Relaxed structures from a DFT study of Ti at the Σ11 (332)[1-10] symmetric tilt grain boundary in fcc Cu

They can include metastable forms and reference structures, such as a clean host or a free molecule. Learned potentials proposed many of the starting structures, and made any amorphous part.

A slab (247 Cu and 1 Ti atoms), relaxed in r2SCAN with the first 40 atoms held:
248
Lattice="10.1135 0 0 5.0567 11.8591 0 0 0 36.2" pbc="T T F"
Cu 3.795 3.041 16.538
Cu 6.323 3.041 16.538
Cu 8.852 3.041 16.538
Cu 11.379 3.041 16.538
Cu 2.531 0.816 16.65
Cu 5.059 0.816 16.65
Cu 7.587 0.816 16.65
Cu 10.115 0.816 16.65
Cu 6.323 10.397 17.02
Cu 8.852 10.397 17.02
Cu 11.379 10.397 17.02
Cu 13.908 10.397 17.02
Cu 3.795 6.149 17.54
Cu 6.323 6.149 17.54
Cu 8.852 6.149 17.54
Cu 11.379 6.149 17.54
Cu 5.059 8.313 17.496
Cu 7.587 8.313 17.496
Cu 10.115 8.313 17.496
Cu 12.644 8.313 17.496
Cu 1.266 0.22 18.663
Cu 3.795 0.22 18.663
Cu 6.323 0.22 18.663
Cu 8.852 0.22 18.663
Cu 2.531 2.384 18.707
Cu 5.059 2.384 18.707
Cu 7.587 2.384 18.707
Cu 10.115 2.384 18.707
Cu 3.795 4.467 19.183
Cu 6.323 4.467 19.183
Cu 8.852 4.467 19.183
Cu 11.379 4.467 19.183
Cu 5.059 6.745 19.553
Cu 7.587 6.745 19.553
Cu 10.115 6.745 19.553
Cu 12.644 6.745 19.553
Cu 6.323 8.971 19.665
Cu 8.852 8.971 19.665
Cu 11.379 8.971 19.665
Cu 13.908 8.971 19.665
Cu 6.321 11.563 6.495
Cu 8.849 11.563 6.495
Cu 11.377 11.563 6.495
Cu 13.905 11.563 6.495
Cu 5.056 9.448 6.797
Cu 7.585 9.448 6.797
Cu 10.113 9.448 6.797
Cu 12.642 9.448 6.797
Cu 3.792 7.311 7.147
Cu 6.321 7.311 7.147
Cu 8.849 7.311 7.147
Cu 11.377 7.311 7.148
Cu 2.528 5.165 7.499
Cu 5.057 5.165 7.499
Cu 7.585 5.165 7.499
Cu 10.113 5.165 7.499
Cu 3.793 3.02 7.851
Cu 6.321 3.021 7.85
Cu 8.85 3.02 7.851
Cu 11.378 3.02 7.85
Cu 2.529 0.906 8.238
Cu 5.057 0.906 8.238
Cu 7.585 0.905 8.238
Cu 10.114 0.906 8.239
Cu 6.322 10.574 8.701
Cu 8.85 10.574 8.7
Cu 11.379 10.574 8.7
Cu 13.907 10.574 8.7
Cu 5.058 8.391 9.038
Cu 7.587 8.391 9.039
Cu 10.115 8.391 9.039
Cu 12.644 8.391 9.039
Cu 3.793 6.219 9.393
Cu 6.322 6.219 9.393
Cu 8.85 6.219 9.393
Cu 11.379 6.219 9.393
Cu 2.531 4.052 9.755
Cu 5.059 4.052 9.755
Cu 7.587 4.052 9.755
Cu 10.116 4.052 9.755
Cu 1.267 1.911 10.168
Cu 3.795 1.911 10.167
Cu 6.324 1.911 10.167
Cu 8.852 1.911 10.167
Cu 5.061 11.649 10.591
Cu 7.589 11.649 10.591
Cu 10.117 11.649 10.591
Cu 12.646 11.649 10.591
Cu 6.325 9.474 10.937
Cu 8.853 9.474 10.936
Cu 11.382 9.474 10.936
Cu 13.91 9.474 10.936
Cu 5.061 7.298 11.287
Cu 7.589 7.298 11.287
Cu 10.117 7.298 11.287
Cu 12.646 7.298 11.287
Cu 3.796 5.125 11.655
Cu 6.325 5.125 11.654
Cu 8.854 5.125 11.655
Cu 11.382 5.125 11.655
Cu 2.531 2.976 12.063
Cu 5.059 2.976 12.063
Cu 7.588 2.975 12.063
Cu 10.115 2.976 12.063
Cu 1.265 0.862 12.523
Cu 3.794 0.861 12.524
Cu 6.322 0.861 12.522
Cu 8.851 0.861 12.524
Cu 5.057 10.546 12.852
Cu 7.586 10.546 12.852
Cu 10.114 10.546 12.85
Cu 12.643 10.546 12.851
Cu 3.792 8.378 13.187
Cu 6.32 8.378 13.188
Cu 8.849 8.378 13.187
Cu 11.377 8.378 13.187
Cu 5.056 6.207 13.545
Cu 7.585 6.207 13.545
Cu 10.114 6.207 13.546
Cu 12.641 6.207 13.546
Cu 3.794 4.029 13.946
Cu 6.322 4.03 13.945
Cu 8.85 4.03 13.946
Cu 11.379 4.029 13.945
Cu 2.53 1.956 14.467
Cu 5.058 1.956 14.467
Cu 7.586 1.956 14.467
Cu 10.115 1.956 14.467
Cu 6.323 11.606 14.767
Cu 8.851 11.605 14.767
Cu 11.38 11.605 14.765
Cu 13.908 11.605 14.767
Cu 5.058 9.427 15.109
Cu 7.587 9.427 15.11
Cu 10.115 9.427 15.109
Cu 12.643 9.428 15.109
Cu 3.795 7.3 15.439
Cu 6.324 7.3 15.44
Cu 8.853 7.3 15.439
Cu 11.38 7.301 15.441
Cu 2.53 5.069 15.775
Cu 5.06 5.069 15.776
Cu 7.587 5.069 15.776
Cu 10.116 5.069 15.775
Cu 5.06 11.001 20.431
Cu 7.587 11 20.431
Cu 10.117 10.999 20.427
Cu 12.644 10.999 20.427
Cu 1.267 1.371 20.759
Cu 3.796 1.372 20.764
Cu 6.324 1.372 20.765
Cu 8.852 1.372 20.764
Cu 2.531 3.499 21.096
Cu 5.06 3.498 21.096
Cu 7.587 3.498 21.095
Cu 10.115 3.499 21.096
Cu 3.795 5.676 21.437
Cu 6.324 5.677 21.437
Cu 8.852 5.676 21.437
Cu 11.38 5.677 21.437
Cu 5.061 7.891 21.729
Cu 7.585 7.891 21.729
Cu 10.115 7.886 21.737
Cu 12.645 7.886 21.737
Cu 6.323 9.96 22.262
Cu 8.853 9.963 22.259
Cu 11.379 9.958 22.258
Cu 13.906 9.963 22.259
Cu 2.529 0.281 22.66
Cu 5.059 0.279 22.658
Cu 7.584 0.279 22.658
Cu 10.114 0.282 22.66
Cu 1.264 2.448 23.01
Cu 3.791 2.45 23.019
Cu 6.321 2.452 23.02
Cu 8.85 2.45 23.02
Cu 2.528 4.62 23.355
Cu 5.056 4.617 23.355
Cu 7.588 4.618 23.355
Cu 10.115 4.619 23.355
Cu 3.799 6.798 23.671
Cu 6.322 6.793 23.677
Cu 8.844 6.798 23.67
Cu 11.378 6.791 23.683
Cu 5.057 8.905 24.14
Cu 7.589 8.906 24.14
Cu 10.115 8.904 24.145
Cu 12.644 8.904 24.145
Cu 6.324 11.056 24.547
Cu 8.853 11.057 24.547
Cu 11.381 11.052 24.549
Cu 13.909 11.057 24.548
Cu 2.53 1.37 24.919
Cu 5.059 1.369 24.917
Cu 7.588 1.368 24.917
Cu 10.119 1.371 24.92
Cu 3.791 3.542 25.273
Cu 6.324 3.548 25.271
Cu 8.857 3.542 25.273
Cu 11.382 3.546 25.272
Cu 2.542 5.726 25.614
Cu 5.063 5.73 25.607
Cu 7.584 5.73 25.608
Cu 10.105 5.725 25.615
Cu 3.797 7.849 26.044
Cu 6.323 7.849 26.036
Cu 8.849 7.847 26.043
Cu 11.38 7.827 26.047
Cu 5.06 9.988 26.446
Cu 7.585 9.987 26.446
Cu 10.12 9.977 26.45
Cu 12.639 9.977 26.45
Cu 1.265 0.289 26.811
Cu 3.802 0.279 26.806
Cu 6.321 0.288 26.812
Cu 8.842 0.279 26.806
Cu 2.549 2.447 27.184
Cu 10.097 2.447 27.184
Cu 5.066 2.455 27.168
Cu 7.58 2.454 27.168
Cu 3.829 4.64 27.497
Cu 8.816 4.64 27.499
Cu 6.322 4.65 27.497
Ti 11.379 4.663 27.662
Cu 5.062 6.848 27.972
Cu 7.581 6.848 27.973
Cu 10.103 6.89 28.003
Cu 12.652 6.891 28.003
Cu 6.322 8.961 28.36
Cu 8.833 8.988 28.358
Cu 11.378 8.985 28.368
Cu 13.924 8.989 28.358
Cu 5.065 11.115 28.71
Cu 7.578 11.115 28.709
Cu 10.11 11.105 28.713
Cu 12.645 11.105 28.712
Cu 1.265 1.397 29.063
Cu 3.806 1.376 29.063
Cu 6.322 1.377 29.071
Cu 8.838 1.376 29.062
Cu 5.071 3.51 29.413
Cu 7.572 3.51 29.412
Cu 2.542 3.491 29.536
Cu 10.102 3.491 29.537
Cu 3.782 5.615 29.693
Cu 6.321 5.631 29.707
Cu 8.861 5.616 29.695
Cu 11.378 5.682 29.856

A slab (247 Cu and 1 Ti atoms), relaxed in r2SCAN with the first 40 atoms held:
248
Lattice="10.1135 0 0 5.0567 11.8591 0 0 0 36.2" pbc="T T F"
Cu 3.795 3.041 16.538
Cu 6.323 3.041 16.538
Cu 8.852 3.041 16.538
Cu 11.379 3.041 16.538
Cu 2.531 0.816 16.65
Cu 5.059 0.816 16.65
Cu 7.587 0.816 16.65
Cu 10.115 0.816 16.65
Cu 6.323 10.397 17.02
Cu 8.852 10.397 17.02
Cu 11.379 10.397 17.02
Cu 13.908 10.397 17.02
Cu 3.795 6.149 17.54
Cu 6.323 6.149 17.54
Cu 8.852 6.149 17.54
Cu 11.379 6.149 17.54
Cu 5.059 8.313 17.496
Cu 7.587 8.313 17.496
Cu 10.115 8.313 17.496
Cu 12.644 8.313 17.496
Cu 1.266 0.22 18.663
Cu 3.795 0.22 18.663
Cu 6.323 0.22 18.663
Cu 8.852 0.22 18.663
Cu 2.531 2.384 18.707
Cu 5.059 2.384 18.707
Cu 7.587 2.384 18.707
Cu 10.115 2.384 18.707
Cu 3.795 4.467 19.183
Cu 6.323 4.467 19.183
Cu 8.852 4.467 19.183
Cu 11.379 4.467 19.183
Cu 5.059 6.745 19.553
Cu 7.587 6.745 19.553
Cu 10.115 6.745 19.553
Cu 12.644 6.745 19.553
Cu 6.323 8.971 19.665
Cu 8.852 8.971 19.665
Cu 11.379 8.971 19.665
Cu 13.908 8.971 19.665
Cu 6.321 11.563 6.495
Cu 8.849 11.563 6.495
Cu 11.378 11.563 6.496
Cu 13.906 11.563 6.495
Cu 5.057 9.448 6.797
Cu 7.585 9.448 6.797
Cu 10.114 9.448 6.797
Cu 12.642 9.448 6.796
Cu 3.793 7.311 7.146
Cu 6.321 7.311 7.147
Cu 8.85 7.311 7.147
Cu 11.378 7.311 7.147
Cu 2.529 5.165 7.499
Cu 5.057 5.165 7.499
Cu 7.585 5.165 7.499
Cu 10.114 5.165 7.499
Cu 3.794 3.02 7.85
Cu 11.379 3.02 7.85
Cu 6.322 3.02 7.851
Cu 8.85 3.021 7.85
Cu 2.529 0.905 8.239
Cu 5.058 0.906 8.238
Cu 7.586 0.906 8.239
Cu 10.114 0.905 8.239
Cu 6.322 10.575 8.701
Cu 8.851 10.575 8.7
Cu 11.379 10.574 8.701
Cu 13.908 10.575 8.7
Cu 5.059 8.391 9.038
Cu 7.587 8.391 9.038
Cu 10.116 8.39 9.038
Cu 12.644 8.39 9.038
Cu 3.794 6.219 9.393
Cu 6.322 6.219 9.393
Cu 8.851 6.219 9.393
Cu 11.379 6.219 9.393
Cu 2.531 4.052 9.754
Cu 5.059 4.052 9.755
Cu 7.588 4.052 9.755
Cu 10.116 4.052 9.755
Cu 1.267 1.911 10.167
Cu 3.796 1.911 10.168
Cu 6.324 1.911 10.167
Cu 8.852 1.911 10.168
Cu 5.061 11.649 10.592
Cu 7.59 11.649 10.592
Cu 10.118 11.649 10.591
Cu 12.646 11.649 10.591
Cu 6.325 9.474 10.936
Cu 8.854 9.474 10.936
Cu 11.382 9.473 10.936
Cu 13.91 9.474 10.936
Cu 5.061 7.298 11.287
Cu 7.589 7.298 11.287
Cu 10.118 7.298 11.287
Cu 12.646 7.298 11.287
Cu 3.796 5.125 11.654
Cu 6.325 5.125 11.654
Cu 8.854 5.125 11.654
Cu 11.382 5.125 11.654
Cu 2.531 2.976 12.063
Cu 5.059 2.976 12.063
Cu 7.588 2.976 12.063
Cu 10.116 2.976 12.063
Cu 1.266 0.861 12.523
Cu 3.794 0.861 12.524
Cu 6.322 0.862 12.523
Cu 8.85 0.861 12.524
Cu 5.058 10.546 12.851
Cu 7.585 10.546 12.852
Cu 10.114 10.546 12.851
Cu 12.642 10.546 12.85
Cu 3.792 8.378 13.187
Cu 6.321 8.378 13.188
Cu 8.849 8.378 13.187
Cu 11.377 8.378 13.188
Cu 5.057 6.207 13.545
Cu 7.585 6.207 13.545
Cu 10.114 6.207 13.545
Cu 12.641 6.207 13.545
Cu 3.793 4.03 13.945
Cu 6.322 4.029 13.946
Cu 8.85 4.029 13.946
Cu 11.379 4.03 13.946
Cu 2.53 1.956 14.468
Cu 5.058 1.956 14.468
Cu 7.586 1.956 14.468
Cu 10.115 1.956 14.467
Cu 6.323 11.606 14.767
Cu 8.851 11.605 14.767
Cu 11.38 11.606 14.767
Cu 13.908 11.605 14.767
Cu 5.059 9.427 15.11
Cu 7.587 9.427 15.11
Cu 10.116 9.428 15.109
Cu 12.644 9.428 15.109
Cu 3.795 7.3 15.438
Cu 6.324 7.3 15.439
Cu 8.853 7.3 15.439
Cu 11.381 7.301 15.44
Cu 2.531 5.069 15.776
Cu 5.059 5.068 15.776
Cu 7.587 5.069 15.776
Cu 10.116 5.069 15.775
Cu 5.058 11 20.43
Cu 7.588 11 20.43
Cu 10.117 10.998 20.43
Cu 12.644 10.998 20.43
Cu 1.267 1.369 20.765
Cu 3.795 1.368 20.766
Cu 6.324 1.37 20.765
Cu 8.854 1.368 20.766
Cu 2.531 3.496 21.094
Cu 5.062 3.498 21.088
Cu 7.585 3.499 21.088
Cu 10.116 3.496 21.095
Cu 3.794 5.675 21.435
Cu 6.324 5.675 21.436
Cu 8.854 5.676 21.436
Cu 11.38 5.676 21.436
Cu 5.057 7.885 21.735
Cu 7.589 7.885 21.734
Cu 10.118 7.889 21.735
Cu 12.643 7.888 21.736
Cu 6.323 9.953 22.248
Cu 8.85 9.962 22.263
Cu 11.379 9.963 22.264
Cu 13.909 9.962 22.264
Cu 2.528 0.278 22.663
Cu 5.056 0.277 22.663
Cu 7.588 0.277 22.663
Cu 10.115 0.277 22.664
Cu 1.264 2.447 23.02
Cu 6.321 2.448 23.015
Cu 3.799 2.454 23.008
Cu 8.843 2.454 23.007
Cu 5.057 4.616 23.349
Cu 7.587 4.616 23.349
Cu 2.528 4.613 23.355
Cu 10.116 4.613 23.354
Cu 3.791 6.788 23.677
Cu 6.322 6.788 23.675
Cu 8.853 6.79 23.676
Cu 11.379 6.788 23.68
Cu 5.059 8.9 24.137
Cu 7.588 8.899 24.138
Cu 10.116 8.905 24.142
Cu 12.644 8.905 24.143
Cu 6.324 11.046 24.547
Cu 8.85 11.054 24.561
Cu 11.382 11.057 24.555
Cu 13.912 11.054 24.561
Cu 2.543 1.373 24.92
Cu 5.063 1.375 24.916
Cu 7.586 1.375 24.916
Cu 10.107 1.372 24.921
Cu 11.381 3.53 25.277
Cu 3.801 3.552 25.267
Cu 6.325 3.55 25.264
Cu 8.85 3.551 25.267
Cu 2.525 5.709 25.612
Cu 5.062 5.723 25.606
Cu 7.588 5.722 25.606
Cu 10.124 5.709 25.612
Cu 3.783 7.82 26.028
Cu 6.324 7.835 26.034
Cu 8.865 7.82 26.028
Cu 11.38 7.837 26.039
Cu 5.035 9.952 26.454
Cu 7.613 9.952 26.455
Cu 10.124 9.974 26.456
Cu 12.636 9.973 26.456
Cu 3.827 0.284 26.824
Cu 6.324 0.294 26.807
Cu 8.82 0.284 26.825
Ti 1.268 0.27 26.944
Cu 2.545 2.501 27.185
Cu 5.063 2.473 27.166
Cu 7.583 2.472 27.166
Cu 10.102 2.5 27.186
Cu 3.808 4.673 27.505
Cu 6.323 4.657 27.502
Cu 8.838 4.672 27.505
Cu 11.379 4.665 27.514
Cu 10.113 6.839 27.972
Cu 12.644 6.838 27.971
Cu 5.063 6.853 27.968
Cu 7.582 6.853 27.968
Cu 8.864 8.943 28.361
Cu 11.38 8.945 28.375
Cu 13.895 8.942 28.36
Cu 6.323 8.98 28.351
Cu 10.131 11.092 28.713
Cu 12.628 11.092 28.713
Cu 5.036 11.075 28.84
Cu 7.609 11.075 28.84
Cu 3.788 1.392 29.053
Cu 6.322 1.391 29.055
Cu 8.857 1.392 29.054
Cu 1.266 1.395 29.195
Cu 5.059 3.53 29.408
Cu 7.586 3.53 29.408
Cu 2.534 3.552 29.419
Cu 10.111 3.552 29.42
Cu 6.322 5.648 29.711
Cu 3.801 5.652 29.717
Cu 8.844 5.652 29.717
Cu 11.379 5.654 29.727

A slab (248 Cu and 1 Ti atoms), relaxed in r2SCAN with the first 40 atoms held:
249
Lattice="10.1135 0 0 5.0567 11.8591 0 0 0 36.2" pbc="T T F"
Cu 3.795 3.041 16.538
Cu 6.323 3.041 16.538
Cu 8.852 3.041 16.538
Cu 11.379 3.041 16.538
Cu 2.531 0.816 16.65
Cu 5.059 0.816 16.65
Cu 7.587 0.816 16.65
Cu 10.115 0.816 16.65
Cu 6.323 10.397 17.02
Cu 8.852 10.397 17.02
Cu 11.379 10.397 17.02
Cu 13.908 10.397 17.02
Cu 3.795 6.149 17.54
Cu 6.323 6.149 17.54
Cu 8.852 6.149 17.54
Cu 11.379 6.149 17.54
Cu 5.059 8.313 17.496
Cu 7.587 8.313 17.496
Cu 10.115 8.313 17.496
Cu 12.644 8.313 17.496
Cu 1.266 0.22 18.663
Cu 3.795 0.22 18.663
Cu 6.323 0.22 18.663
Cu 8.852 0.22 18.663
Cu 2.531 2.384 18.707
Cu 5.059 2.384 18.707
Cu 7.587 2.384 18.707
Cu 10.115 2.384 18.707
Cu 3.795 4.467 19.183
Cu 6.323 4.467 19.183
Cu 8.852 4.467 19.183
Cu 11.379 4.467 19.183
Cu 5.059 6.745 19.553
Cu 7.587 6.745 19.553
Cu 10.115 6.745 19.553
Cu 12.644 6.745 19.553
Cu 6.323 8.971 19.665
Cu 8.852 8.971 19.665
Cu 11.379 8.971 19.665
Cu 13.908 8.971 19.665
Cu 2.525 1.845 6.051
Cu 6.309 11.587 6.36
Cu 8.865 11.589 6.361
Cu 11.393 11.558 6.479
Cu 13.894 11.559 6.477
Cu 12.643 9.444 6.771
Cu 5.05 9.453 6.791
Cu 7.587 9.482 6.794
Cu 10.123 9.454 6.79
Cu 3.795 7.318 7.132
Cu 6.329 7.336 7.135
Cu 8.845 7.336 7.134
Cu 11.378 7.318 7.13
Cu 2.529 5.173 7.457
Cu 5.077 5.201 7.482
Cu 7.587 5.183 7.488
Cu 10.096 5.201 7.481
Cu 6.332 3.036 7.838
Cu 8.842 3.036 7.837
Cu 3.822 3.063 7.787
Cu 11.351 3.063 7.789
Ti 2.53 0.859 8.244
Cu 5.09 0.909 8.212
Cu 7.587 0.909 8.236
Cu 10.084 0.911 8.21
Cu 6.297 10.533 8.686
Cu 8.879 10.533 8.685
Cu 11.388 10.568 8.69
Cu 13.901 10.568 8.689
Cu 5.045 8.37 9.039
Cu 7.589 8.381 9.033
Cu 10.131 8.37 9.038
Cu 12.644 8.386 9.029
Cu 3.784 6.202 9.378
Cu 6.321 6.221 9.389
Cu 8.853 6.22 9.389
Cu 11.39 6.202 9.377
Cu 2.531 4.026 9.74
Cu 5.059 4.057 9.742
Cu 10.116 4.056 9.743
Cu 7.588 4.06 9.75
Cu 1.245 1.926 10.196
Cu 3.818 1.926 10.196
Cu 6.328 1.919 10.165
Cu 8.849 1.919 10.165
Cu 5.066 11.646 10.572
Cu 7.59 11.63 10.62
Cu 10.112 11.647 10.572
Cu 12.646 11.65 10.583
Cu 6.326 9.462 10.939
Cu 8.854 9.461 10.94
Cu 11.382 9.472 10.928
Cu 13.91 9.472 10.928
Cu 5.057 7.293 11.283
Cu 7.589 7.291 11.284
Cu 10.122 7.293 11.282
Cu 12.646 7.288 11.28
Cu 3.797 5.12 11.646
Cu 11.382 5.12 11.646
Cu 6.324 5.122 11.652
Cu 8.855 5.123 11.652
Cu 2.531 2.977 12.073
Cu 5.072 2.984 12.081
Cu 7.588 2.976 12.063
Cu 10.104 2.984 12.082
Cu 1.264 0.859 12.53
Cu 3.796 0.86 12.531
Cu 6.321 0.858 12.514
Cu 8.853 0.858 12.514
Cu 5.058 10.545 12.843
Cu 10.114 10.545 12.843
Cu 12.643 10.546 12.844
Cu 7.586 10.534 12.87
Cu 3.791 8.377 13.181
Cu 6.321 8.374 13.187
Cu 8.851 8.373 13.188
Cu 11.38 8.378 13.182
Cu 5.056 6.206 13.541
Cu 7.587 6.203 13.543
Cu 10.117 6.207 13.542
Cu 12.642 6.203 13.543
Cu 3.795 4.03 13.947
Cu 11.379 4.031 13.946
Cu 6.328 4.033 13.954
Cu 8.846 4.033 13.955
Cu 2.531 1.956 14.471
Cu 5.061 1.954 14.468
Cu 7.588 1.954 14.464
Cu 10.115 1.954 14.468
Cu 6.323 11.603 14.768
Cu 8.853 11.603 14.768
Cu 11.381 11.605 14.762
Cu 13.908 11.605 14.763
Cu 5.059 9.426 15.108
Cu 7.588 9.42 15.12
Cu 10.118 9.426 15.108
Cu 12.645 9.428 15.106
Cu 3.795 7.3 15.437
Cu 6.324 7.298 15.438
Cu 8.854 7.298 15.437
Cu 11.383 7.3 15.437
Cu 2.531 5.068 15.778
Cu 5.058 5.07 15.774
Cu 7.588 5.071 15.784
Cu 10.117 5.069 15.775
Cu 5.059 10.999 20.428
Cu 7.588 10.998 20.427
Cu 10.116 10.999 20.428
Cu 12.644 10.998 20.426
Cu 1.267 1.371 20.764
Cu 3.795 1.371 20.764
Cu 6.324 1.371 20.764
Cu 8.851 1.371 20.764
Cu 2.53 3.498 21.094
Cu 5.058 3.498 21.094
Cu 7.587 3.498 21.094
Cu 10.115 3.498 21.094
Cu 3.794 5.676 21.437
Cu 6.322 5.676 21.437
Cu 8.852 5.676 21.437
Cu 11.379 5.676 21.436
Cu 5.058 7.886 21.735
Cu 7.587 7.886 21.734
Cu 10.115 7.886 21.735
Cu 12.643 7.885 21.736
Cu 6.322 9.96 22.258
Cu 8.85 9.96 22.258
Cu 11.379 9.959 22.257
Cu 13.906 9.959 22.257
Cu 2.528 0.277 22.658
Cu 5.056 0.278 22.657
Cu 7.585 0.277 22.657
Cu 10.113 0.278 22.657
Cu 1.264 2.449 23.016
Cu 3.792 2.449 23.016
Cu 6.32 2.449 23.016
Cu 8.848 2.449 23.016
Cu 2.529 4.617 23.353
Cu 5.057 4.617 23.353
Cu 7.586 4.617 23.352
Cu 10.114 4.617 23.353
Cu 3.794 6.791 23.68
Cu 6.322 6.791 23.679
Cu 8.851 6.791 23.68
Cu 11.379 6.791 23.68
Cu 5.059 8.905 24.14
Cu 7.588 8.905 24.14
Cu 10.116 8.906 24.14
Cu 12.645 8.905 24.14
Cu 6.325 11.055 24.548
Cu 8.854 11.055 24.548
Cu 11.382 11.055 24.548
Cu 13.911 11.055 24.548
Cu 2.533 1.369 24.916
Cu 5.061 1.368 24.916
Cu 7.589 1.368 24.915
Cu 10.118 1.369 24.916
Cu 3.797 3.544 25.268
Cu 6.325 3.544 25.267
Cu 8.854 3.544 25.267
Cu 11.382 3.544 25.268
Cu 2.533 5.72 25.612
Cu 5.061 5.72 25.613
Cu 7.59 5.72 25.612
Cu 10.118 5.72 25.612
Cu 3.796 7.84 26.036
Cu 6.324 7.841 26.035
Cu 8.853 7.841 26.035
Cu 11.381 7.841 26.036
Cu 5.06 9.982 26.448
Cu 7.588 9.982 26.447
Cu 10.116 9.982 26.448
Cu 12.645 9.982 26.448
Cu 1.266 0.289 26.81
Cu 3.794 0.289 26.811
Cu 6.323 0.289 26.81
Cu 8.851 0.289 26.81
Cu 2.531 2.461 27.166
Cu 5.059 2.461 27.165
Cu 7.587 2.461 27.164
Cu 10.116 2.461 27.165
Cu 3.794 4.645 27.503
Cu 6.323 4.645 27.503
Cu 8.851 4.645 27.502
Cu 11.379 4.645 27.503
Cu 5.058 6.835 27.965
Cu 7.586 6.835 27.964
Cu 10.114 6.836 27.965
Cu 12.643 6.835 27.965
Cu 6.322 8.95 28.352
Cu 8.85 8.95 28.352
Cu 11.379 8.95 28.352
Cu 13.907 8.95 28.352
Cu 5.057 11.094 28.703
Cu 7.586 11.094 28.704
Cu 10.114 11.094 28.704
Cu 12.642 11.095 28.704
Cu 1.265 1.381 29.056
Cu 3.793 1.381 29.056
Cu 6.322 1.381 29.056
Cu 8.85 1.382 29.055
Cu 2.529 3.519 29.407
Cu 5.057 3.519 29.407
Cu 7.586 3.518 29.406
Cu 10.114 3.518 29.406
Cu 3.793 5.634 29.709
Cu 6.321 5.634 29.708
Cu 8.85 5.633 29.708
Cu 11.378 5.634 29.708
